Relaxed surfaces of Zr11Sc4GeS30 (C2/m)

Miller indices refer to the conventional cell with roughly a = 19.1 Å, b = 18.4 Å, c = 6.3 Å, beta = 109.6°. A slab's termination, or an adsorbate's site, needn't be the most stable one. Unless it was free, the lattice is the bulk crystal's, which may come from another functional.

A (20-1) slab (4 Ge, 120 S, 16 Sc and 44 Zr atoms), relaxed in r2SCAN:
184
Lattice="13.2883 0 0 0.805 26.5644 0 0 0 27.134" pbc="T T F"
S 1.814 4.296 7.594
S 3.366 5.725 7.849
Ge 6.35 19.042 7.762
S 6.002 3.098 8.049
S 0.927 8.841 8.043
S 8.643 0.585 8.086
S 11.648 11.374 8.101
S 9.017 13.965 8.123
S 1.319 21.824 8.101
S 12.07 24.536 8.073
S 6.356 16.651 8.193
S 3.963 19.1 8.171
S 11.784 6.388 8.509
S 9.216 9.007 8.534
S 9.652 22.181 8.471
Zr 0.873 6.466 8.611
S 4.094 14.172 8.623
S 1.422 16.919 8.584
S 7.074 24.75 8.576
Zr 11.619 8.876 8.747
S 6.645 11.557 8.73
S 12.131 19.531 8.738
Zr 9.499 24.623 8.749
Zr 6.095 0.626 8.843
S 3.638 0.737 8.838
Sc 3.699 3.081 8.847
Zr 9.09 11.452 8.799
Zr 6.488 13.969 8.845
Zr 1.24 19.314 8.833
Zr 12.07 21.994 8.772
Sc 3.788 16.554 8.93
S 6.564 6.421 9.892
S 11.814 1.11 10.049
S 9.243 3.761 10.043
S 6.993 19.674 9.976
S 4.043 9.082 10.102
S 1.508 11.803 10.1
S 12.196 14.476 10.119
S 4.462 22.321 10.15
S 1.909 24.988 10.076
S 9.594 17.086 10.168
Sc 6.735 3.945 10.313
Zr 9.262 1.255 10.43
Sc 4.14 6.545 10.397
Zr 12.686 25.166 10.408
Zr 12.287 11.988 10.477
Zr 9.672 14.601 10.516
Sc 4.475 19.821 10.544
Zr 1.961 22.469 10.488
Zr 1.573 9.318 10.558
Sc 7.086 17.16 10.576
S 1.502 6.729 10.905
S 12.262 9.411 11.037
S 10.145 25.245 11.032
S 6.782 1.345 11.063
S 4.191 4.065 11.125
S 9.74 12.02 11.079
S 7.144 14.614 11.105
S 1.931 19.946 11.088
S 12.679 22.621 11.052
S 4.586 17.329 11.295
S 12.296 4.145 12.045
S 1.545 1.474 12.114
S 9.723 6.761 12.051
S 7.054 9.515 12.081
S 4.548 12.134 12.142
S 7.449 22.745 12.141
S 4.944 25.371 12.109
S 1.961 14.828 12.24
S 12.622 17.482 12.205
S 10.101 20.057 12.158
Sc 7.202 6.981 12.274
Zr 9.85 4.249 12.455
Zr 4.57 9.653 12.519
Zr 12.327 1.572 12.552
Zr 1.989 12.37 12.61
Zr 12.746 14.962 12.639
Zr 10.093 17.554 12.611
Sc 7.625 20.266 12.551
Zr 4.944 22.915 12.563
Zr 2.382 25.541 12.57
S 9.796 1.758 12.93
S 7.08 4.446 12.87
S 4.649 6.882 12.881
S 13.158 25.633 12.946
S 2.053 9.742 12.977
S 12.769 12.405 12.984
S 10.181 15.031 13.006
S 7.498 17.738 13.046
S 5.075 20.168 13.038
S 2.441 22.988 12.98
Ge 4.792 4.46 13.48
Ge 4.847 17.783 13.654
S 4.564 2.075 14.096
S 2.141 4.505 14.088
S 12.746 7.213 14.128
S 10.158 9.838 14.15
S 7.587 12.502 14.157
S 13.132 20.486 14.204
S 10.574 23.175 14.188
S 8.004 25.819 14.154
S 4.99 15.361 14.253
S 2.559 17.797 14.264
Zr 12.835 4.69 14.523
Zr 10.182 7.281 14.495
Zr 7.65 9.873 14.524
Sc 2.014 1.977 14.583
Zr 5.069 12.59 14.615
Zr 10.601 20.672 14.582
Zr 8.062 23.266 14.564
Zr 5.5 25.892 14.57
Zr 13.078 17.994 14.679
S 10.306 4.762 14.929
S 7.678 7.415 14.894
Sc 2.437 15.263 14.86
S 12.826 2.186 14.976
S 5.091 10.11 14.992
S 8.094 20.77 15.02
S 5.5 23.436 15.025
S 2.995 26.063 14.993
S 2.585 12.729 15.053
S 13.205 15.482 15.083
S 10.632 18.099 15.089
S 5.053 4.914 15.839
S 7.709 2.297 16.046
S 2.496 7.629 16.029
S 5.449 18.178 16.009
S 13.187 10.223 16.055
S 10.666 12.832 16.097
S 2.857 20.898 16.071
S 13.588 23.563 16.102
S 11.054 26.187 16.082
S 8.137 15.514 16.229
Sc 5.165 2.423 16.59
Sc 2.554 5.083 16.558
Zr 13.256 7.642 16.618
Zr 8.067 12.925 16.576
Zr 8.484 26.338 16.646
Zr 10.64 10.255 16.657
Sc 5.499 15.698 16.737
Zr 13.665 20.989 16.704
Zr 11.046 23.642 16.726
Sc 2.905 18.299 16.821
S 13.334 5.157 16.966
S 10.732 7.767 17.015
S 8.132 10.44 17.034
S 5.596 13.162 17.032
S 5.983 26.486 16.984
S 13.684 18.482 17.091
S 11.114 21.133 17.085
S 8.535 23.82 17.058
S 2.646 2.569 17.158
S 3.076 15.822 17.242
Sc 5.851 5.689 18.204
Zr 8.399 2.929 18.301
Zr 3.151 8.274 18.289
Zr 0.549 10.791 18.335
Sc 5.94 19.162 18.287
S 6.001 21.507 18.296
Zr 3.544 21.618 18.291
Zr 10.858 0.249 18.362
S 10.797 2.712 18.396
S 2.994 10.686 18.404
Zr 11.309 13.367 18.387
Zr 0.945 24.185 18.385
S 5.545 8.071 18.511
Zr 8.766 15.777 18.523
S 8.217 5.325 18.55
S 0.423 13.237 18.6
S 11.144 15.856 18.625
S 3.37 24.057 18.558
S 13.275 0.062 18.663
S 3.283 5.592 18.941
S 8.321 0.419 19.033
S 5.676 3.143 18.963
S 0.622 8.278 19.011
S 11.279 10.869 19.033
S 0.996 21.658 19.048
S 8.712 13.403 19.091
S 3.637 19.146 19.085
S 11.663 24.272 19.061
S 6.273 16.518 19.285
Ge 3.289 3.201 19.372
S 7.825 17.948 19.54

A (100) slab (2 Ge, 60 S, 8 Sc and 22 Zr atoms), relaxed in r2SCAN with the first 52 atoms held:
92
Lattice="6.4099 0 0 0 18.5057 0 0 0 33.0544" pbc="T T F"
Zr 6.156 0 12.032
Zr 6.156 3.712 12.032
Sc 6.156 7.369 12.032
Ge 2.951 9.253 12.032
Sc 6.156 11.137 12.032
Zr 6.156 14.794 12.032
S 0.952 9.253 13.362
S 4.035 0 13.498
S 0.678 1.849 13.545
S 4.051 3.729 13.524
S 0.676 5.55 13.548
S 4.083 7.557 13.52
S 4.083 10.949 13.52
S 0.676 12.956 13.548
S 4.051 14.777 13.524
S 0.678 16.656 13.545
Zr 4.971 1.835 15.018
Zr 5.063 5.511 15.049
Zr 5.063 12.994 15.049
Zr 4.971 16.671 15.018
Sc 5.153 9.253 15.173
S 5.92 0 16.502
S 5.995 3.697 16.509
S 6.045 7.345 16.527
S 6.045 11.161 16.527
S 5.995 14.809 16.509
S 2.935 1.908 16.565
S 2.984 5.556 16.583
S 3.059 9.253 16.59
S 2.984 12.95 16.583
S 2.935 16.598 16.565
Sc 3.827 0 17.919
Zr 3.916 3.742 18.043
Zr 3.916 14.764 18.043
Zr 4.008 7.418 18.074
Zr 4.008 11.088 18.074
S 1.893 3.703 19.544
S 1.892 7.403 19.547
S 1.892 11.102 19.547
S 1.893 14.803 19.544
S 4.897 1.696 19.572
S 4.929 5.524 19.567
S 4.945 9.253 19.594
S 4.929 12.981 19.567
S 4.897 16.81 19.572
S 1.617 0 19.729
Ge 6.029 0 21.059
Sc 2.824 1.884 21.059
Zr 2.824 5.541 21.059
Zr 2.824 9.253 21.059
Zr 2.824 12.965 21.059
Sc 2.824 16.622 21.059
S 1.464 0 7.245
S 0.35 3.643 7.442
S 0.353 14.863 7.442
S 0.596 7.326 7.521
S 0.591 11.179 7.522
S 5.859 -0.001 7.719
Zr 0.77 1.825 9.046
Zr 0.77 5.443 8.995
Sc 0.652 9.252 9.011
Zr 0.768 13.063 8.995
Zr 0.771 16.681 9.047
S 5.15 1.856 10.529
S 1.833 3.658 10.539
S 5.215 5.54 10.456
S 5.214 12.966 10.457
S 1.833 14.846 10.54
S 5.15 16.648 10.529
S 1.817 -0.001 10.59
S 1.895 7.593 10.586
S 1.895 10.91 10.585
S 5.018 9.253 10.65
S 3.968 7.432 22.528
S 0.677 12.771 22.452
S 0.77 2.067 22.633
S 3.932 3.76 22.553
S 3.872 11.1 22.604
S 3.716 18.478 22.584
S 0.877 5.635 22.702
S 0.84 9.235 22.672
S 3.682 14.728 22.688
S 0.689 16.691 23.363
Zr 1.574 14.479 23.872
Sc 1.793 0.363 24.02
Zr 2.086 3.795 24.144
Zr 2.111 7.392 24.12
Zr 1.948 10.987 24.126
S 2.367 1.942 25.704
S 2.556 5.626 25.71
S 2.479 9.28 25.708
S 1.952 12.98 25.692

A (11-1) slab (2 Ge, 60 S, 8 Sc and 22 Zr atoms), relaxed in r2SCAN with the first 47 atoms held:
92
Lattice="13.3494 0 0 1.0772 13.2446 0 0 0 29.8032" pbc="T T F"
Zr 4.01 12.075 11.919
S 13.204 2.159 12.025
S 3.507 9.637 12.225
Zr 13.8 12.909 12.322
S 9.645 2.919 12.41
S 13.299 10.401 12.614
Zr 9.107 0.408 12.787
S 5.912 3.657 12.752
S 2.615 4.459 12.978
S 9.706 11.155 13.092
Sc 5.587 1.123 13.23
Sc 1.908 2.014 13.519
S 6.036 11.955 13.466
S 12.173 5.286 13.556
S 2.517 12.776 13.823
Zr 11.657 2.811 13.904
S 8.577 6.119 13.975
S 11.2 0.328 14.297
Zr 8.12 3.636 14.368
S 4.988 6.915 14.448
S 7.603 1.162 14.715
Sc 4.519 4.434 14.752
S 1.469 7.736 14.805
Sc 0.84 5.324 15.041
S 11.147 8.536 15.179
S 3.812 1.988 15.293
S 0.515 2.791 15.52
Zr 10.67 6.04 15.484
S 7.555 9.29 15.658
S 10.132 3.528 15.862
Zr 7.054 6.782 15.949
S 3.997 10.055 16.046
S 6.573 4.288 16.247
Zr 3.494 7.617 16.353
S 13.746 10.908 16.415
S 2.865 4.969 16.63
Zr 13.213 8.397 16.685
S 10.118 11.666 16.869
S 12.708 5.924 17.001
Ge 2.414 2.544 17.164
Zr 9.627 9.166 17.164
S 6.546 12.408 17.327
S 9.135 6.666 17.459
Zr 6.04 9.936 17.643
S 1.962 0.119 17.698
S 5.508 7.424 17.913
Zr 2.41 10.715 17.975
S 10.106 7.292 8.025
S 13.576 5.995 8.079
S 6.541 8.09 8.449
S 3.017 8.586 8.921
S 12.778 9.903 9.089
Zr 12.146 7.523 9.339
Sc 2.076 6.355 9.495
S 9.182 10.81 9.53
S 4.103 4.738 9.599
Zr 8.685 8.425 9.639
S 5.618 11.507 9.924
Zr 5.21 9.121 10.165
S 2.002 12.206 10.347
Zr 1.495 9.669 10.678
S 11.721 13.02 10.794
Zr 11.26 10.54 11.142
S 0.691 7.325 11.224
S 7.06 0.537 11.258
S 10.607 8.064 11.338
S 3.572 1.482 11.527
Ge 4.036 3.714 11.453
Zr 7.652 11.328 11.624
S 7.12 8.808 11.756
S 11.526 0.787 18.098
S 1.909 8.242 18.268
Zr 12.238 11.596 18.405
S 8.075 1.586 18.514
S 4.374 2.299 18.584
S 11.698 9.018 18.646
Zr 8.563 12.345 18.793
S 1.052 3.157 18.905
S 8.111 9.802 19.138
Sc 4.978 13.048 19.342
S 4.438 10.563 19.51
Sc 0.29 0.754 19.676
S 0.935 11.421 19.882
Zr 10.115 1.274 20.214
S 10.679 12.113 20.405
Zr 6.625 2.163 20.524
Sc 3.022 2.89 20.561
S 7.111 13.043 20.814
S 2.403 0.655 21.179
S 12.171 1.831 21.324
S 5.038 3.625 21.646
S 8.598 2.418 21.826

A (11-1) slab (3 Ge, 90 S, 12 Sc and 33 Zr atoms), relaxed in r2SCAN with the first 46 atoms held:
138
Lattice="13.3494 0 0 1.0772 13.2446 0 0 0 35.8596" pbc="T T F"
Sc 0.84 5.324 15.041
S 11.147 8.536 15.179
S 3.812 1.988 15.293
S 0.515 2.791 15.52
Zr 10.67 6.04 15.484
S 7.555 9.29 15.658
S 10.132 3.528 15.862
Zr 7.054 6.782 15.949
S 3.997 10.055 16.046
S 6.573 4.288 16.247
Zr 3.494 7.617 16.353
S 13.746 10.908 16.415
S 2.865 4.969 16.63
Zr 13.213 8.397 16.685
S 10.118 11.666 16.869
S 12.708 5.924 17.001
Ge 2.414 2.544 17.164
Zr 9.627 9.166 17.164
S 6.546 12.408 17.327
S 9.135 6.666 17.459
Zr 6.04 9.936 17.643
S 1.962 0.119 17.698
S 5.508 7.424 17.913
Zr 2.41 10.715 17.975
S 11.604 0.799 18.081
S 1.907 8.277 18.282
Zr 12.2 11.55 18.379
S 8.045 1.559 18.466
S 11.699 9.042 18.67
S 4.312 2.297 18.808
Zr 8.584 12.293 18.844
S 1.015 3.1 19.034
S 8.106 9.796 19.148
Sc 5.065 13.008 19.286
S 4.436 10.596 19.523
Sc 0.308 0.654 19.576
S 10.573 3.926 19.613
S 14.266 11.417 19.879
Zr 10.057 1.451 19.96
S 6.977 4.759 20.031
Zr 6.52 2.277 20.424
S 10.677 12.213 20.353
S 3.388 5.556 20.505
Sc 2.919 3.074 20.809
S 7.08 13.047 20.772
S 13.218 6.377 20.862
S 10.14 7.368 7.886
S 13.544 5.933 8.09
S 6.586 8.266 8.195
S 2.988 8.534 8.871
S 12.807 9.907 9.039
Zr 12.13 7.534 9.271
S 9.206 10.893 9.428
Sc 2.048 6.311 9.5
Zr 8.691 8.511 9.474
S 4.035 4.692 9.623
S 5.578 11.576 9.848
Zr 5.234 9.165 9.956
S 1.989 12.169 10.309
Zr 1.468 9.628 10.648
S 11.719 13.052 10.745
Zr 11.239 10.572 11.078
S 0.652 7.324 11.209
S 10.565 8.09 11.228
S 7.035 0.592 11.26
Ge 3.99 3.71 11.509
Zr 7.638 11.392 11.512
S 3.543 1.483 11.601
S 7.117 8.821 11.562
Zr 3.959 11.956 11.894
S 13.218 2.155 11.998
S 3.614 9.561 12.095
Zr 13.789 12.92 12.253
S 9.649 2.935 12.409
S 13.257 10.404 12.572
S 5.906 3.666 12.713
Zr 9.112 0.47 12.765
S 2.523 4.507 12.988
S 9.671 11.162 12.993
Sc 5.558 1.112 13.301
S 6.037 11.926 13.388
S 12.165 5.263 13.535
Sc 1.889 1.978 13.561
S 2.508 12.741 13.77
Zr 11.714 2.811 13.925
S 8.577 6.089 13.947
S 11.2 0.303 14.237
Zr 8.18 3.644 14.431
S 4.996 6.894 14.421
S 7.608 1.146 14.695
Sc 4.519 4.457 14.81
S 1.472 7.719 14.785
Sc 12.581 3.913 21.154
S 2.213 0.578 21.339
S 9.568 7.155 21.299
S 12.151 1.418 21.423
Zr 9.08 4.66 21.544
S 6.015 7.882 21.803
S 8.51 2.146 21.923
Zr 5.465 5.413 22.04
S 2.461 8.65 22.244
S 4.967 2.886 22.286
Zr 1.887 6.135 22.398
S 1.314 3.701 22.61
S 12.276 9.448 22.592
Zr 11.643 6.98 22.787
S 8.598 10.224 23.049
S 11.099 4.497 23.081
Zr 8.096 7.72 23.359
Ge 1.318 0.479 23.456
S 7.548 5.215 23.543
S 5.057 10.911 23.54
Zr 4.482 8.452 23.804
S 1.523 11.706 23.773
S 3.946 5.936 24.003
Zr 0.898 9.111 24.224
S 11.095 12.579 24.233
S 13.674 6.721 24.418
Zr 10.754 10.137 24.537
S 3.126 0.672 24.732
S 13.192 1.613 24.699
S 6.604 0.124 24.815
S 10.174 7.577 24.8
Zr 7.093 10.808 25.001
S 6.592 8.32 25.332
Sc 3.531 11.45 25.584
Sc 13.222 12.587 25.73
S 2.938 9.016 25.754
S 12.791 10.039 26.055
Zr 9.751 13.024 26.41
Sc 1.648 1.444 26.573
S 9.235 10.618 26.583
Zr 5.251 0.559 26.871
S 5.631 11.451 27.061
S 1.998 12.512 27.259
S 10.76 0.473 27.385
S 3.631 2.175 27.707
S 7.198 0.74 28.191

A (24-1) slab (3 Ge, 90 S, 12 Sc and 33 Zr atoms), relaxed in r2SCAN with the first 64 atoms held:
138
Lattice="16.1868 0 0 -6.3639 17.9821 0 0 0 28.8382" pbc="T T F"
Zr -1.765 17.415 12.039
S -1.718 8.092 12.098
S 4.647 8.783 12.161
S 1.707 6.687 12.283
S 7.944 7.218 12.321
Zr 1.686 16.044 12.267
S 5.022 5.225 12.53
S 11.353 5.856 12.543
Sc 5.042 14.711 12.501
S 8.485 3.748 12.816
S -1.378 4.463 12.776
Sc 8.473 13.116 12.81
S 11.918 2.38 13.021
S 2.014 2.958 13.019
Zr 11.875 11.665 13.069
Zr -0.94 10.245 13.232
Ge 5.468 10.955 13.151
S 15.285 0.97 13.283
S 5.381 1.548 13.281
S 8.814 0.18 13.486
Sc 2.462 8.794 13.492
S -3.874 17.447 13.525
Sc 5.893 7.199 13.8
S -0.418 16.054 13.758
S 5.914 16.685 13.772
Zr 9.249 5.866 14.035
S 2.991 14.692 13.981
S 9.228 15.223 14.019
S 6.288 13.126 14.141
S -3.534 13.818 14.204
Zr 12.7 4.495 14.263
S -0.126 12.353 14.416
Zr -0.118 3.032 14.476
S 9.798 11.745 14.493
S 3.523 10.918 14.558
Zr 3.294 1.564 14.795
S -3.021 10.337 14.761
S 6.585 9.47 14.858
Zr 6.721 0.184 14.99
S 0.492 8.881 15.123
S 10.099 8.014 15.219
Zr 3.784 16.787 15.185
S 3.554 7.432 15.422
S 13.466 6.606 15.487
Zr 7.195 15.318 15.504
S 7.203 5.997 15.564
Zr 10.564 13.856 15.718
S 10.611 4.533 15.776
S 0.789 5.224 15.84
Zr -2.172 12.485 15.946
S 14.036 3.127 15.962
S 4.086 3.658 16
S 1.164 1.665 16.209
S 7.495 2.296 16.222
Sc 1.184 11.151 16.18
S 4.627 0.188 16.494
S 10.951 0.904 16.455
Sc 4.616 9.556 16.488
Zr 8.017 8.105 16.748
S 1.697 16.802 16.7
S 7.979 17.381 16.697
Ge 1.61 7.395 16.83
Zr 11.389 6.685 16.911
S 5.063 15.392 16.962
S -1.939 15.886 7.582
S 1.605 14.945 7.785
S 4.703 12.999 8.147
S 8.567 12.336 8.44
S 11.522 10.057 8.643
S 10.092 15.817 8.74
S -1.148 8.871 8.843
S 2.367 7.708 9.084
Sc -3.626 16.21 9.211
S 5.699 6.161 9.329
Zr -0.284 15.435 9.29
Zr 2.967 14.011 9.506
S 9.016 4.574 9.578
Ge 9.225 14.08 9.617
S 12.498 3.337 9.795
Sc 6.351 12.507 9.809
S -0.308 1.768 10.056
S 3.092 0.47 10.218
Sc 9.852 10.73 10.18
Zr -2.954 9.518 10.325
S 0.367 17.482 10.507
Zr 0.484 8.193 10.583
S 3.799 15.995 10.702
Zr 3.866 6.825 10.795
S 7.386 14.605 10.864
S -2.311 15.145 10.944
S 0.927 13.901 11.015
Zr 7.178 5.254 11.084
S 10.553 13.028 11.166
Zr 10.602 3.876 11.298
Zr 14.004 2.514 11.498
S -2.219 11.599 11.476
S 4.424 12.402 11.451
S 7.46 10.999 11.591
Zr 1.165 1.017 11.842
S 1.159 10.233 11.756
S 11.099 9.556 11.95
S -4.852 15.925 16.969
S -1.455 14.533 17.145
Sc -1.471 5.196 17.219
S 8.421 13.828 17.225
S -4.329 12.398 17.446
S 1.993 13.167 17.435
Sc 2.046 3.641 17.476
S -0.904 11.037 17.678
S 5.425 11.676 17.719
Zr 5.331 2.189 17.783
Zr 8.781 0.824 17.946
S 2.469 9.692 17.892
S 8.783 10.167 17.885
S 5.883 8.11 18.189
S 12.139 8.788 18.154
Zr 5.801 17.376 18.207
S 9.221 6.682 18.462
Zr 9.197 15.817 18.482
S 12.577 5.251 18.662
Zr -3.592 14.393 18.698
S -0.404 6.776 18.945
Zr -0.12 13.023 18.921
S 3.464 2.742 19.22
S 0.086 4.749 19.223
Zr 3.258 11.623 19.161
Zr 6.575 10.135 19.416
S 6.958 1.446 19.459
S 10.321 -0.001 19.678
Sc 13.238 7.31 19.748
Zr 9.998 8.682 19.725
S 7.404 16.646 19.926
S 10.71 14.939 20.173
S -1.963 13.76 20.391
S 1.385 12.222 20.651
S 4.706 10.655 20.891
S 8.233 9.528 21.155
S 11.567 7.8 21.371

A (20-1) slab (2 Ge, 60 S, 8 Sc and 22 Zr atoms), relaxed in r2SCAN with the first 31 atoms held:
92
Lattice="13.2883 0 0 -0.4025 13.2822 0 0 0 26.2912" pbc="T T F"
Ge 7.185 5.921 11.246
S 4.607 0.725 11.806
S 7.277 3.469 11.837
S 9.639 5.903 11.837
S 12.3 8.655 11.806
S 1.586 11.353 11.799
Zr 1.558 8.823 12.195
Zr 4.114 11.457 12.195
Zr 7.118 0.773 12.272
Sc 9.829 3.356 12.317
Zr 12.329 6.144 12.272
S 4.064 8.949 12.614
S 9.627 0.894 12.724
S 12.284 3.633 12.724
S 1.512 6.274 12.683
S 6.661 11.581 12.683
S 6.745 6.348 13.567
S 1.529 1.094 13.886
S 4.104 3.751 13.888
S 9.261 9.066 13.888
S 11.839 11.721 13.886
Zr 4.069 1.224 14.28
Sc 6.616 3.848 14.28
Sc 9.24 6.553 14.28
Zr 11.786 9.178 14.28
Zr 1.082 11.842 14.28
S 6.594 1.335 14.671
S 11.751 6.651 14.671
S 1.038 9.308 14.674
S 3.614 11.963 14.674
S 9.111 4.053 14.993
S 5.325 7.726 7.702
S 0.108 2.464 7.864
S 2.582 5.132 7.864
S 7.834 10.546 7.864
S 10.427 13.1 7.864
S 5.063 2.852 8.159
S 10.189 8.135 8.159
S 2.521 0.128 8.355
Sc 5.107 5.297 8.375
Sc 7.746 8.017 8.375
S 12.835 10.759 8.355
Zr 2.696 2.573 8.509
Zr 10.396 10.509 8.509
Zr -0.307 13.19 8.538
S 7.64 5.48 9.093
S 7.664 0.305 9.812
S 12.813 5.613 9.812
S 2.049 8.255 9.771
S 4.696 10.984 9.771
S 10.275 2.924 9.866
Sc 4.579 8.449 10.035
Zr 10.193 0.419 10.202
Zr 12.775 3.081 10.202
Zr 2.043 5.758 10.17
Zr 7.192 11.066 10.17
S 12.736 0.535 10.829
S 2.036 3.22 10.809
S 4.652 5.917 10.774
S 7.112 8.453 10.774
S 9.728 11.149 10.809
S 3.539 6.845 15.7
S 6.151 9.537 15.7
S 1.027 4.155 15.761
S 8.764 12.129 15.761
S 11.689 1.551 16.043
Zr 1.149 1.628 16.34
Zr 3.699 4.336 16.274
Sc 6.049 7.023 16.303
Zr 8.664 9.453 16.274
Zr 11.293 12.084 16.34
Ge 10.083 3.11 16.7
S 6.093 4.524 16.712
S 8.549 7.055 16.712
S 3.557 1.773 16.785
S 11.221 9.673 16.785
S 0.469 12.437 16.789
Zr 0.587 4.763 18.036
Zr 2.925 7.52 17.957
Zr 5.458 10.131 17.957
Zr 8.142 12.552 18.036
S 3.015 9.966 18.069
S 8.897 1.966 18.176
S 11.19 4.33 18.176
S 0.463 7.165 18.25
S 5.738 12.603 18.25
Sc 11.54 1.696 18.624
S 2.99 4.952 18.691
S 5.404 7.649 18.665
S 8.027 10.143 18.691
S 0.623 2.27 18.842
S 10.636 12.59 18.842

A (30-1) slab (5 Ge, 150 S, 20 Sc and 55 Zr atoms), relaxed in r2SCAN:
230
Lattice="18.5057 0 0 0 21.9968 0 0 0 25.9833" pbc="T T F"
S 7.326 18.94 6.937
S 11.18 18.94 6.937
S 0 18.6 7.223
S 3.668 11.225 7.263
S 14.837 11.225 7.263
S 3.665 18.55 7.32
S 14.84 18.55 7.32
S 7.395 11.117 7.41
S 11.111 11.117 7.41
S 3.753 3.56 7.511
S 7.63 3.604 7.487
S 10.875 3.604 7.487
S 14.752 3.56 7.511
S 0 3.5 7.56
S 0 14.39 7.587
S 7.403 14.494 7.741
S 11.103 14.494 7.741
S 7.652 0.151 7.8
S 10.853 0.151 7.8
S 7.235 6.992 7.811
S 11.271 6.992 7.811
S 3.736 14.57 7.771
S 14.77 14.57 7.771
Zr 5.412 20.114 7.797
Zr 13.094 20.114 7.797
S 0 21.954 7.823
S 3.646 21.972 7.769
S 14.859 21.972 7.769
Sc 9.253 5.483 7.946
S 0 6.836 7.903
S 3.691 6.89 7.938
S 14.815 6.89 7.938
Zr 5.526 12.621 7.942
Zr 9.253 12.612 7.947
Zr 12.979 12.621 7.942
Sc 1.908 12.761 7.925
Sc 16.598 12.761 7.925
Zr 1.817 20.08 7.926
Sc 9.253 20.102 7.859
Zr 16.689 20.08 7.926
Ge 9.253 2.015 8.115
Zr 1.839 5.005 8.162
Zr 16.666 5.005 8.162
Zr 5.491 5.119 8.17
Zr 13.014 5.119 8.17
S 0 10.953 8.51
Sc 0 15.04 10.051
Zr 7.421 14.758 10.232
Zr 11.084 14.758 10.232
Zr 3.783 14.945 10.193
Zr 14.723 14.945 10.193
S 5.55 20.228 10.237
S 12.955 20.228 10.237
Sc 7.391 0.03 10.322
Sc 11.115 0.03 10.322
Zr 0 0.089 10.336
Zr 3.728 0.077 10.337
Zr 14.778 0.077 10.337
S 9.253 16.496 10.336
S 5.607 16.609 10.319
S 12.899 16.609 10.319
S 1.918 16.658 10.282
S 16.587 16.658 10.282
S 9.253 1.869 10.388
S 9.253 5.565 10.411
Sc 0 7.074 10.363
Zr 7.408 7.337 10.352
Zr 11.098 7.337 10.352
S 5.507 9.029 10.406
S 12.999 9.029 10.406
S 9.253 9.103 10.39
S 9.253 12.914 10.392
S 5.499 12.982 10.387
S 13.006 12.982 10.387
S 1.82 13.068 10.448
S 16.685 13.068 10.448
S 1.844 20.224 10.359
S 16.662 20.224 10.359
S 1.857 1.794 10.529
S 5.569 1.788 10.521
S 12.937 1.788 10.521
S 16.648 1.794 10.529
Zr 3.659 7.23 10.479
Zr 14.846 7.23 10.479
S 1.804 8.857 10.487
S 16.701 8.857 10.487
S 9.253 20.235 10.504
S 1.88 5.325 10.584
S 16.625 5.325 10.584
S 5.597 5.409 10.564
S 12.909 5.409 10.564
Ge 0 11.729 10.568
S 0 10.907 12.643
S 0 14.928 12.707
S 7.337 14.811 12.825
S 11.169 14.811 12.825
S 3.712 14.886 12.803
S 14.794 14.886 12.803
Zr 1.826 16.659 12.839
Zr 16.679 16.659 12.839
S 7.418 7.386 12.929
S 11.088 7.386 12.929
Sc 9.253 16.399 12.889
Zr 5.522 16.576 12.923
Zr 12.984 16.576 12.923
S 0 21.908 12.929
S 3.74 21.932 12.91
S 14.766 21.932 12.91
S 7.574 21.953 12.913
S 10.932 21.953 12.913
S 3.767 7.364 13.022
S 14.739 7.364 13.022
Sc 1.988 9.168 12.992
Zr 5.556 9.168 12.992
Zr 9.253 9.168 12.992
Zr 12.949 9.168 12.992
Sc 16.517 9.168 12.992
S 3.767 10.971 12.961
S 14.739 10.971 12.961
Ge 9.253 20.166 12.992
Zr 1.826 1.676 13.145
Zr 16.679 1.676 13.145
Zr 5.522 1.759 13.061
Zr 12.984 1.759 13.061
Sc 9.253 1.936 13.095
S 7.418 10.949 13.054
S 11.088 10.949 13.054
S 0 18.424 13.055
S 3.74 18.4 13.073
S 7.574 18.379 13.07
S 10.932 18.379 13.07
S 14.766 18.4 13.073
S 3.712 3.449 13.181
S 14.794 3.449 13.181
S 7.337 3.524 13.158
S 11.169 3.524 13.158
S 0 3.407 13.276
S 0 7.428 13.34
Ge 0 6.607 15.416
S 5.597 12.926 15.42
S 12.909 12.926 15.42
S 1.88 13.01 15.399
S 16.625 13.01 15.399
S 1.82 5.267 15.536
S 16.685 5.267 15.536
S 1.804 9.478 15.496
S 16.701 9.478 15.496
Zr 3.659 11.105 15.504
Zr 14.846 11.105 15.504
S 1.857 16.541 15.455
S 5.569 16.547 15.462
S 12.937 16.547 15.462
S 16.648 16.541 15.455
S 9.253 20.097 15.479
S 9.253 1.839 15.647
S 5.499 5.354 15.596
S 9.253 5.421 15.591
S 13.006 5.354 15.596
S 9.253 9.232 15.593
S 5.507 9.306 15.578
S 12.999 9.306 15.578
Zr 7.408 10.998 15.631
Zr 11.098 10.998 15.631
Sc 0 11.261 15.62
S 9.253 12.77 15.572
S 9.253 16.467 15.595
Zr 0 18.246 15.648
Zr 3.728 18.258 15.646
Zr 14.778 18.258 15.646
S 1.844 20.108 15.624
S 16.662 20.108 15.624
S 1.918 1.677 15.702
S 5.607 1.726 15.665
S 12.899 1.726 15.665
S 16.587 1.677 15.702
Sc 7.391 18.305 15.662
Sc 11.115 18.305 15.662
S 5.55 20.104 15.746
S 12.955 20.104 15.746
Zr 3.783 3.39 15.791
Zr 14.723 3.39 15.791
Zr 7.421 3.577 15.752
Zr 11.084 3.577 15.752
Sc 0 3.295 15.932
S 0 7.382 17.473
Zr 5.491 13.216 17.813
Zr 13.014 13.216 17.813
Zr 1.839 13.33 17.821
Zr 16.666 13.33 17.821
Ge 9.253 16.32 17.868
Zr 5.526 5.714 18.041
Zr 9.253 5.723 18.036
Zr 12.979 5.714 18.041
S 3.691 11.445 18.045
S 14.815 11.445 18.045
Sc 9.253 12.853 18.038
Sc 1.908 5.574 18.058
Sc 16.598 5.574 18.058
S 0 11.499 18.08
Sc 9.253 20.23 18.124
Zr 1.817 20.252 18.057
Zr 16.689 20.252 18.057
S 3.736 3.765 18.213
S 7.403 3.841 18.242
S 11.103 3.841 18.242
S 14.77 3.765 18.213
S 7.235 11.343 18.173
S 11.271 11.343 18.173
S 7.652 18.184 18.183
S 10.853 18.184 18.183
S 0 18.378 18.16
S 3.646 18.36 18.215
S 14.859 18.36 18.215
Zr 5.412 20.218 18.186
Zr 13.094 20.218 18.186
S 0 3.945 18.396
S 0 14.835 18.424
S 7.63 14.731 18.496
S 10.875 14.731 18.496
S 3.753 14.775 18.472
S 14.752 14.775 18.472
S 7.395 7.218 18.574
S 11.111 7.218 18.574
S 3.668 7.11 18.721
S 14.837 7.11 18.721
S 3.665 21.781 18.664
S 14.84 21.781 18.664
S 0 21.732 18.76
S 7.326 21.392 19.046
S 11.18 21.392 19.046
